Relaxed structures: Pnma SrCaGe(100) on F-43m ZnTe(110)

3 cells of SrCaGe(100) on 5 of ZnTe(110), with [011] along [1-11]; the film is strained by +1.8% and −4.4% in the plane and +1.0% along its normal. The learned potential PET-MAD placed the film on the substrate, for up to three pairs of terminations. DFT then relaxed up to 6 Å on each side of the interface, with the rest of the substrate held and the rest of the film rigid, and the same atoms of each slab alone.

The strained slab of Pnma SrCaGe(100) alone (36 Ca, 36 Ge and 36 Sr atoms), relaxed in r2SCAN+rVV10:
108
Lattice="-8.606 6.0853 0 -4.303 -12.1707 0 0 0 38.4" pbc="T T F"
Sr -7.266 -8.113 7.42
Sr -2.963 -6.084 7.42
Sr -7.266 2.03 7.42
Ca -9.838 -3.357 7.995
Ca -5.535 -1.329 7.995
Ca -1.232 0.7 7.995
Ge -4.284 -8.716 8.698
Ge -8.587 -0.602 8.698
Ge -4.284 1.426 8.698
Ge -8.477 -5.67 9.248
Ge -4.174 -3.641 9.248
Ge -8.477 4.473 9.248
Ca -9.95 -8.085 9.84
Ca -5.647 -6.057 9.84
Ca -9.95 2.057 9.84
Sr -11.639 -4.988 10.785
Sr -7.336 -2.96 10.785
Sr -3.033 -0.931 10.785
Sr -6.688 -9.203 11.217
Sr -10.991 -1.089 11.217
Sr -6.688 0.939 11.217
Ca -8.393 -6.016 12.253
Ca -4.09 -3.987 12.253
Ca -8.393 4.127 12.253
Ge -5.481 -6.519 12.935
Ge -9.784 1.595 12.935
Ge -5.481 3.623 12.935
Ge -9.784 -3.478 13.207
Ge -5.481 -1.449 13.207
Ge -1.178 0.579 13.207
Ca -4.083 -9.079 13.914
Ca -8.386 -0.965 13.914
Ca -4.083 1.064 13.914
Sr -10.983 -6.19 14.928
Sr -6.68 -4.162 14.928
Sr -2.377 -2.133 14.928
Sr -7.31 -8.066 15.3
Sr -3.007 -6.037 15.3
Sr -7.31 2.076 15.3
Ca -9.904 -3.15 16.315
Ca -5.601 -1.122 16.315
Ca -1.298 0.907 16.315
Ge -4.205 -8.751 17.023
Ge -8.508 -0.637 17.023
Ge -4.205 1.391 17.023
Ge -8.509 -5.707 17.291
Ge -4.206 -3.679 17.291
Ge -8.509 4.435 17.291
Ca -5.604 -6.193 17.998
Ca -9.907 1.921 17.998
Ca -5.604 3.949 17.998
Sr -11.613 -5.023 19.014
Sr -7.31 -2.995 19.014
Sr -3.007 -0.966 19.014
Sr -6.678 -9.232 19.384
Sr -10.981 -1.118 19.384
Sr -6.678 0.91 19.384
Ca -8.39 -6.036 20.399
Ca -4.087 -4.008 20.399
Ca -8.39 4.106 20.399
Ge -5.481 -6.519 21.107
Ge -9.784 1.595 21.107
Ge -5.481 3.623 21.107
Ge -9.784 -3.478 21.38
Ge -5.481 -1.449 21.38
Ge -1.178 0.579 21.38
Ca -4.083 -9.079 22.086
Ca -8.386 -0.965 22.086
Ca -4.083 1.064 22.086
Sr -10.983 -6.19 23.1
Sr -6.68 -4.162 23.1
Sr -2.377 -2.133 23.1
Sr -7.31 -8.066 23.472
Sr -3.007 -6.037 23.472
Sr -7.31 2.076 23.472
Ca -9.904 -3.15 24.487
Ca -5.601 -1.122 24.487
Ca -1.298 0.907 24.487
Ge -4.205 -8.751 25.195
Ge -8.508 -0.637 25.195
Ge -4.205 1.391 25.195
Ge -8.509 -5.707 25.463
Ge -4.206 -3.679 25.463
Ge -8.509 4.435 25.463
Ca -5.607 -6.196 26.114
Ca -9.91 1.918 26.114
Ca -5.607 3.946 26.114
Sr -11.6 -5.05 27.185
Sr -7.297 -3.022 27.185
Sr -2.994 -0.993 27.185
Sr -6.661 -9.25 27.577
Sr -10.964 -1.136 27.577
Sr -6.661 0.892 27.577
Ca -8.345 -6.166 28.533
Ca -4.042 -4.138 28.533
Ca -8.345 3.976 28.533
Ge -5.505 -6.563 29.133
Ge -9.808 1.551 29.133
Ge -5.505 3.579 29.133
Ge -9.704 -3.509 29.718
Ge -5.401 -1.481 29.718
Ge -1.098 0.548 29.718
Ca -4.145 -8.881 30.366
Ca -8.448 -0.767 30.366
Ca -4.145 1.261 30.366
Sr -11.012 -6.153 30.976
Sr -6.709 -4.125 30.976
Sr -2.406 -2.097 30.976
